Relaxed surfaces of MgMo3Co4Ge4 (P-43m)

Miller indices refer to the conventional cell with roughly a = 5.6 Å. A slab's termination, or an adsorbate's site, needn't be the most stable one. Unless it was free, the lattice is the bulk crystal's, which may come from another functional.

A (111) slab (16 Co, 16 Ge, 4 Mg and 12 Mo atoms), relaxed in r2SCAN+rVV10 with the first 24 atoms held:
48
Lattice="7.9074 0 0 3.9537 6.848 0 0 0 25.8786" pbc="T T F"
Ge 1.977 1.141 10.518
Ge 5.931 1.141 10.518
Ge 3.954 4.565 10.518
Ge 7.907 4.565 10.518
Co 7.907 2.391 11.287
Co 6.024 5.653 11.287
Co 9.79 5.653 11.287
Co 3.954 2.283 11.44
Mg 0 0 12.132
Mo 3.954 0 12.132
Mo 1.977 3.424 12.132
Mo 5.931 3.424 12.132
Ge 3.954 2.283 13.746
Ge 7.907 2.283 13.746
Ge 5.931 5.707 13.746
Ge 9.884 5.707 13.746
Co 3.954 0.108 14.515
Co 2.071 3.37 14.515
Co 5.837 3.37 14.515
Co 0 0 14.668
Mo 1.977 1.141 15.36
Mo 5.931 1.141 15.36
Mo 3.954 4.565 15.36
Mg 7.907 4.565 15.36
Ge 0 0 7.379
Ge 3.954 0.034 7.53
Ge 2.006 3.407 7.53
Ge 5.901 3.407 7.53
Co 1.889 1.09 8.089
Co 6.019 1.09 8.089
Co 3.954 4.667 8.089
Co 7.907 4.565 8.187
Mg 3.954 2.283 8.949
Mo 7.907 2.273 8.862
Mo 5.922 5.712 8.862
Mo 9.893 5.712 8.862
Ge 0 0 16.977
Ge 3.954 0.026 17.016
Ge 2 3.411 17.016
Ge 5.908 3.411 17.016
Co 1.864 1.076 17.737
Co 6.044 1.076 17.737
Co 3.954 4.696 17.737
Co 7.907 4.565 17.935
Mo 7.907 2.279 18.5
Mo 5.927 5.709 18.5
Mo 9.888 5.709 18.5
Mg 3.954 2.283 18.76

A (110) slab (12 Co, 12 Ge, 3 Mg and 9 Mo atoms), relaxed in r2SCAN+rVV10 with the first 12 atoms held:
36
Lattice="5.5914 0 0 0 7.9074 0 0 0 24.5579" pbc="T T F"
Co 1.464 3.954 11.244
Ge 0 1.977 11.337
Mo 2.796 1.977 11.337
Ge 0 5.931 11.337
Mo 2.796 5.931 11.337
Co 1.464 0 11.431
Mo 0 0 13.314
Ge 2.796 0 13.314
Co 4.127 1.883 13.314
Mg 0 3.954 13.314
Ge 2.796 3.954 13.314
Co 4.127 6.024 13.314
Ge 0.011 1.962 7.291
Ge 0.011 5.946 7.291
Co 1.617 0 7.36
Mo 2.88 1.973 7.452
Co 1.431 3.954 7.491
Mo 2.88 5.934 7.452
Mg 0.014 0 9.312
Ge 2.773 3.954 9.342
Mo 5.581 3.954 9.321
Ge 2.803 0 9.377
Co 4.112 2.064 9.352
Co 4.112 5.843 9.352
Co 1.474 0 15.219
Ge 0.008 1.946 15.284
Mo 2.785 2.019 15.311
Mo 2.785 5.889 15.311
Ge 0.008 5.961 15.284
Co 1.424 3.954 15.415
Ge 3.088 0 17.069
Co 4.145 2.089 17.142
Co 4.145 5.818 17.142
Mo 0.006 3.954 17.201
Mg 0.198 0 17.417
Ge 2.696 3.954 17.476

A (100) slab (8 Co, 8 Ge, 2 Mg and 6 Mo atoms), relaxed in r2SCAN+rVV10 with the first 12 atoms held:
24
Lattice="5.5914 0 0 0 5.5914 0 0 0 24.2986" pbc="T T F"
Ge 0 0 10.086
Mo 2.796 0 10.086
Mo 0 2.796 10.086
Ge 2.796 2.796 10.086
Co 4.127 1.464 11.417
Co 1.464 4.127 11.417
Mg 0 0 12.881
Ge 2.796 0 12.881
Ge 0 2.796 12.881
Mo 2.796 2.796 12.881
Co 1.464 1.464 14.345
Co 4.127 4.127 14.345
Mg 0 0 7.187
Ge 2.796 0 7.281
Ge 0 2.796 7.281
Mo 2.796 2.796 7.344
Co 1.454 1.454 8.746
Co 4.137 4.137 8.746
Mo 2.796 0 15.63
Mo 0 2.796 15.63
Ge 0 0 15.67
Ge 2.796 2.796 15.821
Co 4.228 1.364 16.929
Co 1.364 4.228 16.929

A (221) slab (24 Co, 24 Ge, 6 Mg and 18 Mo atoms), relaxed in r2SCAN+rVV10 with the first 28 atoms held:
72
Lattice="7.9074 0 0 3.9537 11.8611 0 0 0 25.7627" pbc="T T F"
Mg 3.954 3.954 11.018
Mo 7.907 3.954 11.018
Ge 5.931 9.884 11.018
Ge 9.884 9.884 11.018
Co 3.954 11.296 11.417
Co 7.907 11.233 11.594
Mo 1.977 0.659 11.949
Mo 5.931 0.659 11.949
Ge 3.954 6.589 11.949
Ge 7.907 6.589 11.949
Co 6.024 7.845 12.393
Co 9.79 7.845 12.393
Ge 1.977 3.295 12.881
Ge 5.931 3.295 12.881
Mg 3.954 9.225 12.881
Mo 7.907 9.225 12.881
Co 7.907 4.706 13.281
Co 3.954 4.644 13.458
Ge 0 0 13.813
Ge 3.954 0 13.813
Mo 1.977 5.931 13.813
Mo 5.931 5.931 13.813
Co 2.071 1.255 14.257
Co 5.837 1.255 14.257
Mo 3.954 2.636 14.745
Mg 7.907 2.636 14.745
Ge 5.931 8.566 14.745
Ge 9.884 8.566 14.745
Ge 5.947 11.415 7.543
Ge 9.867 11.415 7.543
Co 3.954 0.917 7.823
Co 7.907 0.81 7.884
Mo 1.985 2.135 8.344
Mo 5.922 2.135 8.344
Ge 3.954 7.98 8.313
Ge 7.907 8.037 8.471
Co 5.844 9.227 8.702
Co 9.971 9.227 8.702
Ge 1.992 4.651 9.122
Ge 5.915 4.651 9.122
Mo 3.954 10.572 9.085
Mg 7.907 10.605 9.169
Co 3.954 6.043 9.55
Co 7.907 5.925 9.684
Mo 5.921 7.227 10.029
Mo 9.894 7.227 10.029
Ge 3.954 1.336 10.121
Ge 7.907 1.316 10.091
Co 1.885 2.564 10.548
Co 6.022 2.564 10.548
Co 7.907 9.958 15.175
Co 3.954 9.872 15.336
Ge 3.954 5.317 15.677
Ge 7.907 5.328 15.694
Mo 5.897 11.174 15.677
Mo 9.918 11.174 15.677
Co 5.834 6.53 16.119
Co 9.981 6.53 16.119
Ge 2.007 2.026 16.608
Ge 5.901 2.026 16.608
Mo 3.954 7.938 16.572
Mg 7.907 7.928 16.832
Co 3.954 3.455 16.981
Co 7.907 3.367 17.202
Ge 7.907 10.899 17.431
Mo 1.972 4.633 17.454
Mo 5.935 4.633 17.454
Ge 3.954 10.395 17.694
Co 1.848 0.032 17.849
Co 6.059 0.032 17.849
Mo 7.907 1.323 18.331
Mg 3.954 1.516 18.613

A (210) slab (20 Co, 20 Ge, 5 Mg and 15 Mo atoms), relaxed in r2SCAN+rVV10 with the first 22 atoms held:
60
Lattice="5.5914 0 0 0 12.5026 0 0 0 26.9641" pbc="T T F"
Ge 0 0 11.577
Mo 2.796 0 11.577
Mo 0 6.251 11.577
Ge 2.796 6.251 11.577
Co 4.127 8.038 12.173
Co 1.464 1.846 12.291
Ge 0 3.751 12.827
Mo 2.796 3.751 12.827
Mg 0 10.002 12.827
Ge 2.796 10.002 12.827
Co 1.464 5.656 13.364
Co 4.127 11.966 13.482
Mo 0 1.25 14.078
Ge 2.796 1.25 14.078
Ge 0 7.502 14.078
Mo 2.796 7.502 14.078
Co 4.127 3.037 14.673
Co 1.464 9.347 14.792
Mg 0 5.001 15.328
Ge 2.796 5.001 15.328
Ge 0 11.252 15.328
Mo 2.796 11.252 15.328
Co 1.21 11.865 7.368
Ge 5.486 1.35 7.747
Mg 1.195 9.022 7.731
Mo 2.766 1.236 7.931
Ge 3.404 7.256 8.113
Co 1.569 3.141 8.432
Co 4.212 9.381 8.532
Ge 2.797 11.193 8.933
Ge 0.053 4.994 9.061
Mo 2.842 4.984 9.081
Mo 5.566 11.301 9.127
Co 4.044 0.548 9.686
Co 1.509 6.863 9.737
Mg 5.586 2.48 10.297
Ge 0.041 8.718 10.332
Mo 2.83 8.775 10.338
Ge 2.789 2.512 10.352
Co 1.485 10.663 10.847
Co 4.131 4.463 10.981
Co 1.467 0.63 15.902
Co 4.142 6.985 15.966
Ge 0.005 2.461 16.579
Mo 2.778 2.518 16.617
Ge 2.786 8.731 16.576
Mo 0.004 8.752 16.564
Co 4.124 10.526 17.151
Co 1.431 4.36 17.298
Ge 2.919 0.063 17.847
Mo 2.794 6.228 17.798
Ge 0.032 6.335 17.841
Mg 0.154 12.426 18.099
Co 4.129 2.08 18.389
Co 1.496 8.184 18.387
Mo 2.85 10.095 18.915
Mo 5.554 3.867 18.959
Ge 5.439 9.783 19.166
Ge 2.678 3.778 19.264
Co 4.113 5.726 19.531
